Relaxed structures from a DFT study of interstitial H at the intrinsic stacking fault on (111) in GaAs (F-43m)

They can include metastable forms, forms that only their symmetry keeps from distorting, and reference structures, such as a clean host or a free molecule. Many lattices were held, and may come from another functional. Learned potentials proposed many of the starting structures, and made any amorphous part.

A periodic cell with the fault and a point defect at one site (96 As, 96 Ga and 1 H atoms, charge +1), relaxed in r2SCAN:
193
Lattice="12.0318 -6.9465 0 0 13.8931 0 0 0 26.2312" pbc="T T T"
As 10.023 -3.473 2.43
As 4.011 -0.001 2.43
As 8.019 -0.001 2.434
As 12.03 -0.009 2.428
As 2.005 3.474 2.43
As 6.021 3.476 2.428
As 10.024 3.47 2.429
As 4.009 6.945 2.434
As 8.018 6.945 2.43
As 2.005 10.416 2.429
As 6.008 10.422 2.428
As -0.001 13.892 2.43
Ga 12.03 -4.63 3.235
Ga 6.015 -1.158 3.246
Ga 10.024 -1.159 3.246
Ga 4.016 2.318 3.229
Ga 8.021 2.313 3.246
Ga 2.005 5.788 3.246
Ga 6.014 5.789 3.246
Ga 10.024 5.787 3.235
Ga -0.001 9.253 3.229
Ga 4.009 9.259 3.246
Ga 8.014 9.264 3.229
Ga 2.006 12.733 3.235
As 12.031 -4.626 5.695
As 2.009 -1.161 5.695
As 6.015 -1.157 5.706
As 10.023 -1.158 5.706
As 4.03 2.327 5.685
As 8.021 2.314 5.706
As 2.006 5.789 5.706
As 6.014 5.789 5.706
As 10.021 5.786 5.695
As -0.001 9.237 5.685
As 4.009 9.26 5.707
As 7.999 9.273 5.686
Ga 10.003 -5.776 6.464
Ga 4.014 -2.319 6.516
Ga 8.02 -2.312 6.524
Ga 12.03 -2.31 6.516
Ga 2.027 1.171 6.464
Ga 6.018 1.156 6.523
Ga 10.022 1.156 6.524
Ga 4.009 4.634 6.524
Ga 8.016 4.628 6.516
Ga 2.007 8.102 6.524
Ga 6.012 8.102 6.524
Ga -0.001 11.551 6.462
As 9.966 -5.753 8.936
As 2.064 1.193 8.936
As -0.001 11.51 8.935
As 4.021 -2.322 8.976
As 8.019 -2.315 8.983
As 6.015 1.159 8.982
As 10.026 1.158 8.983
As -0.001 4.646 8.976
As 4.011 4.632 8.982
As 8.009 4.625 8.976
As 2.004 8.105 8.983
As 6.014 8.106 8.983
Ga 0 0.003 9.259
Ga 6.022 -3.477 9.82
Ga 10.035 -3.444 9.813
Ga 4.03 -0.022 9.812
Ga 8.021 0.001 9.811
Ga 1.995 3.503 9.812
Ga 6.008 3.47 9.819
Ga 9.998 3.469 9.813
Ga 4.01 6.947 9.812
Ga 8.001 6.925 9.813
Ga -0.001 6.956 9.819
Ga 2.033 10.415 9.814
H 12.017 6.903 11.124
As 6.013 -3.472 12.285
As 10.026 -3.461 12.28
As 4.02 -0.007 12.279
As 8.02 0.001 12.277
As 12.03 -0.001 12.284
As 2.004 3.485 12.279
As 6.017 3.474 12.284
As 10.016 3.469 12.281
As 4.01 6.947 12.277
As 8.01 6.941 12.28
As 2.014 10.415 12.281
As 12.028 6.942 12.66
Ga 8.013 -2.308 13.114
Ga 12.03 -2.311 13.126
Ga 10.022 1.15 13.114
Ga 6.023 1.16 13.114
Ga 4.016 4.637 13.114
Ga 8.017 4.629 13.127
Ga 2.007 8.096 13.114
Ga 6.005 8.107 13.115
Ga 4.012 11.575 13.127
Ga 9.935 -5.737 13.174
Ga 2.092 1.208 13.17
Ga 12.03 4.525 13.183
As 10.009 -5.777 15.623
As 4.009 -2.315 15.587
As 8.019 -2.313 15.578
As 2.021 1.168 15.62
As 6.018 1.159 15.577
As 10.025 1.156 15.578
As 0 4.631 15.586
As 4.013 4.633 15.577
As 8.022 4.632 15.587
As 2.006 8.102 15.578
As 6.013 8.105 15.578
As 0 11.556 15.63
Ga 6.018 -3.473 16.403
Ga 10.022 -3.455 16.421
Ga 0 0.001 16.413
Ga 4.027 -0.003 16.419
Ga 8.021 0.001 16.402
Ga 2.01 3.49 16.419
Ga 6.015 3.473 16.402
Ga 10.013 3.46 16.423
Ga 0 6.949 16.402
Ga 4.011 6.947 16.402
Ga 8.005 6.944 16.421
Ga 2.019 10.407 16.423
As 6.017 -3.474 18.853
As 10.025 -3.467 18.865
As 0 0.001 18.86
As 4.016 -0.001 18.864
As 8.02 0.001 18.852
As 2.006 3.479 18.864
As 6.014 3.473 18.853
As 10.021 3.469 18.867
As 0 6.948 18.853
As 4.011 6.947 18.852
As 8.015 6.946 18.866
As 2.01 10.416 18.867
Ga 8.02 -4.629 19.675
Ga 2.008 -1.159 19.674
Ga 6.021 -1.16 19.675
Ga 10.026 -1.151 19.675
Ga 0 2.319 19.673
Ga 4.012 2.317 19.675
Ga 8.015 2.313 19.676
Ga 2.005 5.795 19.675
Ga 6.011 5.786 19.676
Ga 10.024 5.788 19.674
Ga 0 9.26 19.675
Ga 4.017 9.259 19.676
As 8.02 -4.631 22.127
As 2.005 -1.158 22.125
As 6.017 -1.159 22.126
As 10.025 -1.156 22.126
As 0 2.315 22.125
As 4.011 2.316 22.126
As 8.019 2.314 22.127
As 2.005 5.79 22.126
As 6.013 5.788 22.126
As 10.027 5.789 22.125
As 0 9.261 22.127
As 4.012 9.26 22.127
Ga 10.026 -5.788 22.94
Ga 4.011 -2.316 22.937
Ga 8.021 -2.315 22.941
Ga 2.005 1.158 22.939
Ga 6.015 1.157 22.942
Ga 10.026 1.159 22.941
Ga -0.001 4.632 22.937
Ga 4.009 4.631 22.941
Ga 8.021 4.631 22.937
Ga 2.006 8.104 22.941
Ga 6.016 8.103 22.942
Ga 0 11.577 22.939
As 8.019 -2.316 25.395
As 12.031 -2.318 25.39
As 2.005 1.157 25.394
As 6.015 1.157 25.395
As 10.025 1.156 25.395
As 4.01 4.63 25.395
As 8.022 4.631 25.39
As 2.005 8.102 25.395
As 6.014 8.103 25.395
As 10.025 8.103 25.394
As -0.001 11.576 25.394
As 4.008 11.577 25.39
Ga 10.025 -3.474 26.205
Ga 4.01 -0.002 26.205
Ga 8.02 -0.001 26.208
Ga 2.004 3.473 26.205
Ga 6.018 3.474 26.203
Ga 10.025 3.472 26.204
Ga -0.001 6.943 26.203
Ga 4.01 6.945 26.208
Ga 8.02 6.945 26.205
Ga 2.005 10.418 26.204
Ga 6.013 10.42 26.203
Ga -0.001 13.892 26.204

A periodic cell with the fault and a point defect at one site (96 As, 96 Ga and 1 H atoms, charge +1), relaxed in r2SCAN:
193
Lattice="12.0318 -6.9465 0 0 13.8931 0 0 0 26.2312" pbc="T T T"
As 6.02 -3.474 2.431
As 10.031 -3.473 2.438
As 0.004 0.001 2.436
As 4.015 0 2.435
As 8.026 0 2.431
As 2.009 3.473 2.436
As 6.019 3.472 2.435
As 10.034 3.476 2.431
As 0.004 6.948 2.437
As 4.014 6.941 2.431
As 8.024 6.946 2.437
As 2.01 10.421 2.435
Ga 8.025 -4.631 3.247
Ga 2.009 -1.156 3.248
Ga 6.022 -1.159 3.243
Ga 10.031 -1.157 3.248
Ga 4.014 2.315 3.248
Ga 8.03 2.317 3.238
Ga 2.009 5.788 3.248
Ga 6.02 5.786 3.248
Ga 10.031 5.79 3.249
Ga 0.006 9.264 3.248
Ga 4.016 9.257 3.238
Ga 0.006 2.315 3.251
As 8.026 -4.632 5.706
As 2.013 -1.161 5.708
As 6.025 -1.16 5.7
As 10.032 -1.158 5.706
As 0.009 2.313 5.712
As 4.019 2.315 5.708
As 8.038 2.318 5.694
As 2.01 5.787 5.707
As 6.022 5.783 5.707
As 10.033 5.789 5.708
As 4.018 9.248 5.693
As 0.009 9.264 5.707
Ga 10.031 -5.789 6.517
Ga 8.028 -2.317 6.518
Ga 2.017 1.154 6.521
Ga 6.036 1.161 6.494
Ga 10.037 1.158 6.517
Ga 0.005 4.631 6.517
Ga 4.015 4.63 6.52
Ga 8.029 4.629 6.519
Ga 2.013 8.103 6.519
Ga 6.023 8.099 6.516
Ga 0.006 11.578 6.521
Ga 4.021 11.561 6.493
As 6.052 1.166 8.949
As 4.023 11.542 8.948
As 10.027 -5.786 8.977
As 8.027 -2.317 8.977
As 12.03 -2.317 8.977
As 2.02 1.15 8.995
As 10.041 1.16 8.975
As 4.014 4.63 8.983
As 8.029 4.625 8.979
As 2.014 8.102 8.978
As 6.023 8.092 8.974
As 0.004 11.577 8.984
Ga 4.055 -0.026 9.686
Ga 10.028 -3.473 9.804
Ga 0 0.004 9.781
Ga 8.043 -0.002 9.794
Ga 2.003 3.473 9.781
Ga 6.02 3.474 9.796
Ga 10.032 3.471 9.807
Ga 0.01 6.947 9.797
Ga 4.017 6.945 9.806
Ga 8.027 6.938 9.798
Ga 2.009 10.417 9.795
Ga 6.031 10.403 9.793
As 4.331 -0.19 12.155
As 10.025 -3.473 12.276
As 8.069 -0.008 12.268
As 6.016 3.482 12.269
As 10.033 3.478 12.278
As 1.991 3.553 12.262
As 4.007 6.94 12.276
As 8.004 6.926 12.268
As 11.956 6.922 12.263
As 0.006 6.97 12.268
As 2 10.416 12.269
As 6.052 10.374 12.266
H 3.046 0.503 12.63
Ga 8.027 -2.32 13.115
Ga 11.995 -2.267 13.118
Ga 6.128 1.198 13.132
Ga 10.048 1.171 13.114
Ga 4.028 4.639 13.142
Ga 8.028 4.625 13.116
Ga 2.01 8.1 13.115
Ga 6.016 8.073 13.115
Ga 9.964 8.11 13.119
Ga 4.039 11.451 13.129
Ga 0.003 11.56 13.142
Ga 1.549 1.424 13.288
As 8.015 -2.313 15.577
As 12.017 -2.302 15.582
As 6.022 1.168 15.58
As 10.021 1.164 15.577
As 4.006 4.635 15.596
As 8.017 4.634 15.578
As 12.026 4.631 15.596
As 1.999 8.105 15.577
As 6.007 8.104 15.577
As 10.005 8.108 15.582
As 4.005 11.565 15.578
As 1.968 1.179 15.652
Ga 10.017 -3.469 16.408
Ga 4.026 -0.011 16.375
Ga 8.025 -0.003 16.406
Ga 12.023 0.012 16.409
Ga 1.99 3.515 16.436
Ga 6.016 3.483 16.413
Ga 10.015 3.473 16.41
Ga 8.005 6.946 16.41
Ga 11.987 6.937 16.436
Ga 4.004 6.955 16.41
Ga 1.997 10.413 16.413
Ga 6.019 10.416 16.406
As 3.998 0.005 18.831
As 10.018 -3.47 18.856
As 8.015 0.002 18.854
As 12.024 0.004 18.857
As 1.995 3.485 18.876
As 6.012 3.475 18.859
As 10.019 3.475 18.858
As 4.003 6.949 18.858
As 8.011 6.947 18.858
As 12.015 6.947 18.876
As 2 10.419 18.858
As 6.01 10.42 18.854
Ga 12.019 -4.625 19.682
Ga 6.007 -1.155 19.663
Ga 10.02 -1.155 19.675
Ga 4.006 2.318 19.669
Ga 8.016 2.316 19.677
Ga 12.024 2.318 19.677
Ga 1.997 5.802 19.685
Ga 6.008 5.791 19.677
Ga 10.01 5.787 19.685
Ga 4.007 9.263 19.677
Ga 8.014 9.263 19.676
Ga 1.999 12.735 19.669
As 12.027 -4.629 22.132
As 2.004 -1.155 22.121
As 6.01 -1.155 22.117
As 10.023 -1.156 22.126
As 4.007 2.314 22.121
As 8.018 2.315 22.128
As 12.029 2.317 22.127
As 2.001 5.793 22.133
As 6.012 5.789 22.128
As 10.02 5.789 22.134
As 4.008 9.263 22.127
As 8.017 9.263 22.126
Ga 10.022 -5.787 22.946
Ga 4.009 -2.314 22.941
Ga 8.016 -2.313 22.938
Ga 12.027 -2.313 22.946
Ga 2.003 1.159 22.942
Ga 6.013 1.158 22.941
Ga 10.025 1.159 22.944
Ga 4.008 4.63 22.941
Ga 8.016 4.63 22.947
Ga 2.003 8.108 22.946
Ga 6.013 8.105 22.943
Ga -0.001 11.58 22.941
As 10.026 -5.788 25.399
As 4.012 -2.314 25.394
As 8.021 -2.315 25.393
As 2.006 1.158 25.396
As 6.016 1.157 25.394
As 10.028 1.159 25.396
As 0 4.633 25.399
As 4.01 4.628 25.394
As 8.021 4.631 25.399
As 2.006 8.106 25.399
As 6.016 8.104 25.396
As 0.003 11.58 25.394
Ga 6.017 -3.473 26.207
Ga 10.027 -3.472 26.212
Ga 0.001 0.002 26.211
Ga 4.011 0.001 26.21
Ga 8.023 0 26.207
Ga 2.005 3.474 26.211
Ga 6.016 3.472 26.211
Ga 10.03 3.476 26.208
Ga 0.001 6.948 26.213
Ga 4.012 6.944 26.207
Ga 8.021 6.947 26.213
Ga 2.007 10.422 26.21

A periodic cell with the fault and a point defect at one site (96 As, 96 Ga and 1 H atoms, charge +1), relaxed in r2SCAN:
193
Lattice="12.0318 -6.9465 0 0 13.8931 0 0 0 26.2312" pbc="T T T"
As 12.027 -6.944 2.433
As 6.011 -3.468 2.437
As 10.021 -3.469 2.432
As 4.005 0.005 2.434
As 8.012 0.006 2.431
As 12.027 0.004 2.432
As 2.001 3.477 2.434
As 6.011 3.477 2.434
As 10.021 3.476 2.437
As 4.007 6.951 2.433
As 8.019 6.952 2.433
As 2.001 10.421 2.433
Ga 8.017 -4.627 3.247
Ga 12.027 -4.628 3.243
Ga 2.001 -1.156 3.242
Ga 6.01 -1.152 3.249
Ga 10.018 -1.151 3.237
Ga 4.007 2.32 3.249
Ga 8.015 2.32 3.25
Ga 12.027 2.319 3.247
Ga 2.002 5.794 3.243
Ga 6.014 5.794 3.243
Ga 10.022 5.792 3.249
Ga 4.007 9.267 3.248
As 8.015 -4.627 5.706
As 12.025 -4.63 5.701
As 6.007 -1.15 5.708
As 10.011 -1.148 5.693
As 4.004 2.32 5.708
As 8.011 2.321 5.709
As 12.026 2.319 5.706
As 2.003 5.795 5.701
As 6.017 5.795 5.7
As 10.021 5.791 5.709
As 4.007 9.266 5.708
As 2.001 12.732 5.7
Ga 10.02 -5.786 6.516
Ga 4.006 -2.312 6.522
Ga 8.011 -2.31 6.513
Ga 12.018 -2.306 6.482
Ga 1.999 1.152 6.507
Ga 6.007 1.164 6.529
Ga 10.018 1.165 6.514
Ga 4.014 4.64 6.508
Ga 8.016 4.635 6.523
Ga 12.028 4.634 6.519
Ga 2.001 8.11 6.515
Ga 6.012 8.107 6.519
As 11.982 -2.288 8.944
As 4 -2.309 8.983
As 8 -2.305 8.973
As 1.991 1.153 8.966
As 6.002 1.166 8.992
As 10.007 1.17 8.973
As 4.007 4.644 8.967
As 8.01 4.637 8.983
As 12.026 4.633 8.979
As 2.002 8.113 8.977
As 6.012 8.108 8.979
As 10.017 8.102 8.977
Ga 1.954 3.502 9.667
Ga 10.002 -3.469 9.763
Ga 4 0.003 9.818
Ga 8.009 0.007 9.803
Ga 12.016 0.019 9.763
Ga 6.008 3.481 9.819
Ga 10.02 3.482 9.799
Ga 8.014 6.949 9.807
Ga 12.023 6.946 9.797
Ga 4.006 6.954 9.796
Ga 2 10.425 9.807
Ga 6.005 10.421 9.799
H 3.474 2.619 11.525
As 10.002 -3.516 12.244
As 2.274 3.316 12.154
As 0.023 6.987 12.245
As 4.023 -0.053 12.295
As 8.017 0.001 12.274
As 6.067 3.487 12.296
As 10.057 3.466 12.269
As 8.035 6.934 12.278
As 12.019 6.918 12.27
As 4.027 6.968 12.269
As 2.022 10.411 12.277
As 6.036 10.394 12.268
Ga 8.001 -2.308 13.114
Ga 6.009 1.16 13.119
Ga 10.008 1.168 13.115
Ga 8.07 4.623 13.118
Ga 2.039 8.113 13.134
Ga 6.042 8.094 13.119
Ga 10.033 8.068 13.134
Ga 4.041 11.537 13.116
Ga 0.02 11.556 13.118
Ga 11.683 -2.116 13.23
Ga 1.996 1.038 13.154
Ga 4.107 4.695 13.153
As 8.024 -2.319 15.576
As 2.008 1.131 15.597
As 6.022 1.153 15.58
As 10.03 1.156 15.577
As 0.007 4.626 15.608
As 4.033 4.64 15.597
As 8.037 4.626 15.58
As 2.018 8.104 15.589
As 6.027 8.098 15.581
As 10.032 8.092 15.589
As 0.01 11.57 15.58
As 4.021 11.565 15.579
Ga 10.01 -3.493 16.413
Ga 4.029 -0.017 16.409
Ga 8.027 -0.004 16.404
Ga 2.047 3.448 16.391
Ga 6.038 3.465 16.408
Ga 10.037 3.472 16.408
Ga 8.024 6.936 16.411
Ga 12.03 6.93 16.42
Ga 0.008 6.968 16.413
Ga 4.024 6.955 16.42
Ga 2.015 10.421 16.41
Ga 6.021 10.411 16.407
As 2.003 3.474 18.842
As 6.02 -3.475 18.856
As 10.027 -3.475 18.858
As 4.013 -0.005 18.856
As 8.022 -0.001 18.853
As 6.021 3.473 18.856
As 10.029 3.469 18.856
As 0.001 6.945 18.858
As 4.016 6.948 18.864
As 8.024 6.943 18.859
As 2.009 10.418 18.858
As 0 13.886 18.864
Ga 6.019 -1.16 19.675
Ga 10.025 -1.157 19.674
Ga 0.002 2.311 19.671
Ga 4.013 2.314 19.666
Ga 8.024 2.314 19.676
Ga 2.009 5.789 19.671
Ga 6.02 5.787 19.678
Ga 10.026 5.783 19.68
Ga 0.003 9.264 19.676
Ga 4.015 9.265 19.679
Ga 8.02 9.258 19.676
Ga 2.008 12.732 19.678
As 8.021 -4.629 22.127
As 2.004 -1.157 22.128
As 6.015 -1.156 22.126
As 10.025 -1.156 22.125
As 0 2.318 22.122
As 4.007 2.318 22.119
As 8.02 2.317 22.126
As 2.004 5.788 22.122
As 6.015 5.79 22.128
As 10.024 5.788 22.129
As -0.001 9.262 22.126
As 4.011 9.265 22.128
Ga 10.027 -5.787 22.94
Ga 4.01 -2.313 22.945
Ga 8.02 -2.313 22.942
Ga 12.03 -2.314 22.941
Ga 2.004 1.159 22.941
Ga 6.013 1.161 22.938
Ga 10.025 1.159 22.943
Ga 4.009 4.632 22.941
Ga 8.019 4.632 22.945
Ga 2.005 8.105 22.94
Ga 6.016 8.106 22.943
Ga -0.001 11.578 22.943
As 10.025 -5.785 25.393
As 4.008 -2.312 25.397
As 8.017 -2.311 25.395
As 12.029 -2.312 25.394
As 2.002 1.162 25.394
As 6.01 1.162 25.392
As 10.023 1.161 25.396
As 4.007 4.634 25.395
As 8.018 4.634 25.398
As 12.028 4.632 25.396
As 2.003 8.106 25.393
As 6.014 8.108 25.396
Ga 12.029 -6.944 26.208
Ga 6.013 -3.469 26.212
Ga 10.023 -3.47 26.208
Ga 4.006 0.004 26.21
Ga 8.015 0.005 26.207
Ga 12.029 0.004 26.208
Ga 2.002 3.477 26.209
Ga 6.012 3.477 26.21
Ga 10.022 3.476 26.212
Ga 4.008 6.95 26.209
Ga 8.02 6.951 26.209
Ga 2.002 10.421 26.208

A periodic cell with the fault and a point defect at one site (96 As, 96 Ga and 1 H atoms, charge +1), relaxed in r2SCAN:
193
Lattice="12.0318 -6.9465 0 0 13.8931 0 0 0 26.2312" pbc="T T T"
Ga 10.013 -3.484 0.012
Ga 4.099 -0.075 0.014
Ga 12.011 0.056 -0.002
Ga 6.034 3.464 0.012
Ga 11.944 6.861 0.01
Ga 2.009 3.985 0.171
As 6.016 -3.465 2.445
As 8.02 0.008 2.445
As 10.026 3.481 2.446
As 8.022 6.954 2.445
As 2.005 10.423 2.445
As 10.013 -3.46 2.454
As 0 0.002 2.45
As 4.011 0.002 2.453
As 12.028 0.015 2.451
As 2.006 3.5 2.524
As 6.029 3.487 2.454
As 4.015 6.962 2.45
Ga 12 -4.628 3.269
Ga 6.024 -1.154 3.276
Ga 10.024 -1.142 3.274
Ga 4.043 2.319 3.271
Ga 8.031 2.319 3.275
Ga 12.029 2.33 3.274
Ga 2.006 5.842 3.312
Ga 6.019 5.804 3.275
Ga 10.02 5.794 3.275
Ga 4.012 9.277 3.274
Ga 8.011 9.265 3.274
Ga 2.005 12.733 3.271
As 8.02 -4.627 5.723
As 2.005 -1.155 5.72
As 6.016 -1.153 5.724
As 10.024 -1.152 5.723
As 0 2.318 5.719
As 4.009 2.319 5.72
As 8.022 2.319 5.724
As 12.03 2.323 5.724
As 2.005 5.805 5.75
As 6.016 5.795 5.723
As 10.025 5.793 5.723
As 4.011 9.269 5.724
Ga 10.024 -5.785 6.541
Ga 4.011 -2.311 6.543
Ga 8.02 -2.312 6.542
Ga 12.026 -2.312 6.542
Ga 2.005 1.159 6.538
Ga 6.017 1.162 6.542
Ga 10.027 1.163 6.544
Ga 4.015 4.635 6.543
Ga 8.021 4.635 6.542
Ga 12.03 4.637 6.543
Ga 6.015 8.11 6.544
Ga 2.005 8.123 6.553
As 10.025 -5.787 8.991
As 4.009 -2.313 8.992
As 8.02 -2.314 8.991
As 12.029 -2.315 8.991
As 2.004 1.159 8.989
As 6.015 1.16 8.991
As 10.025 1.159 8.993
As 4.01 4.631 8.992
As 8.02 4.632 8.991
As 2.004 8.11 9
As 6.015 8.106 8.992
As -0.001 11.58 8.992
Ga 6.015 -3.472 9.814
Ga 10.024 -3.473 9.814
Ga -0.001 0.002 9.813
Ga 4.01 0.002 9.813
Ga 8.02 0.001 9.813
Ga 12.03 0.001 9.813
Ga 2.004 3.474 9.812
Ga 6.016 3.474 9.815
Ga 10.026 3.475 9.814
Ga 4.011 6.947 9.813
Ga 8.02 6.947 9.813
Ga 2.004 10.425 9.818
As 10.025 -3.476 12.278
As 4.009 -0.001 12.278
As 8.02 -0.003 12.277
As 12.029 -0.004 12.277
As 2.004 3.471 12.277
As 6.015 3.471 12.279
As 10.025 3.471 12.278
As 4.011 6.943 12.277
As 8.02 6.944 12.277
As 2.004 10.419 12.281
As 6.015 10.418 12.278
As -0.001 13.891 12.278
Ga 8.019 -2.318 13.101
Ga 12.03 -2.319 13.1
Ga 2.004 1.155 13.101
Ga 6.015 1.155 13.1
Ga 10.025 1.155 13.1
Ga 4.009 4.627 13.1
Ga 8.02 4.628 13.101
Ga 12.029 4.629 13.101
Ga 2.003 8.099 13.096
Ga 6.015 8.102 13.1
Ga 10.025 8.101 13.1
Ga 4.01 11.576 13.101
As 8.021 -2.32 15.568
As 2.005 1.152 15.568
As 6.017 1.153 15.567
As 10.026 1.153 15.567
As 0 4.625 15.567
As 4.011 4.625 15.567
As 8.021 4.627 15.568
As 2.005 8.094 15.562
As 6.016 8.1 15.567
As 10.025 8.099 15.567
As -0.001 11.573 15.568
As 4.011 11.573 15.567
Ga 10.026 -3.479 16.381
Ga 4.012 -0.004 16.382
Ga 8.022 -0.005 16.383
Ga 2.006 3.468 16.381
Ga 6.017 3.468 16.381
Ga 10.027 3.469 16.383
Ga -0.001 6.941 16.38
Ga 4.012 6.941 16.379
Ga 8.021 6.942 16.383
Ga 2.006 10.409 16.372
Ga 6.017 10.415 16.383
Ga -0.001 13.889 16.382
As 10.025 -3.481 18.838
As 4.013 -0.008 18.839
As 8.023 -0.008 18.841
As 12.03 -0.009 18.837
As 2.006 3.466 18.839
As 6.019 3.466 18.838
As 10.027 3.466 18.84
As 4.014 6.938 18.836
As 8.021 6.939 18.84
As 2.006 10.398 18.825
As 6.017 10.413 18.84
As -0.001 13.885 18.839
Ga -0.001 2.31 19.646
Ga 4.014 2.31 19.645
Ga 2.006 5.784 19.641
Ga -0.001 9.252 19.649
Ga 4.013 9.253 19.649
Ga 2.006 12.71 19.622
Ga 6.019 -1.166 19.652
Ga 10.027 -1.167 19.652
Ga 8.023 2.307 19.653
Ga 6.017 5.78 19.652
Ga 10.026 5.781 19.652
Ga 8.022 9.254 19.653
As 12.024 -4.636 22.112
As 6.022 -1.167 22.113
As 10.027 -1.169 22.115
As 4.02 2.31 22.111
As 8.023 2.307 22.113
As 12.029 2.303 22.109
As 2.007 5.798 22.104
As 6.018 5.778 22.114
As 10.023 5.78 22.113
As 4.015 9.25 22.109
As 8.022 9.254 22.113
As 2.006 12.683 22.077
Ga 2.006 1.116 22.81
Ga 8.025 -2.327 22.934
Ga 6.024 1.145 22.929
Ga 10.027 1.148 22.928
Ga 0.016 4.634 22.908
Ga 3.999 4.633 22.907
Ga 8.02 4.619 22.934
Ga 12.021 4.614 22.923
Ga 2.007 8.11 22.933
Ga 6.018 8.094 22.927
Ga 10.021 8.092 22.929
Ga 4.024 11.562 22.924
As 2.003 0.789 25.261
As 8.027 -2.318 25.393
As 11.978 -2.262 25.38
As 6.025 1.16 25.389
As 10.004 1.162 25.387
As 8.017 4.631 25.392
As 12.013 4.579 25.385
As 4.068 4.682 25.378
As 2.007 8.107 25.392
As 6.038 8.111 25.386
As 10.021 8.105 25.389
As 4.028 11.534 25.386
H 1.958 2.243 25.753
Ga 6.037 -3.486 26.225
Ga 8.023 -0.009 26.225
Ga 10.003 3.458 26.225
Ga 8.021 6.941 26.224
Ga 4.033 7.001 26.228
Ga 2.006 10.414 26.226
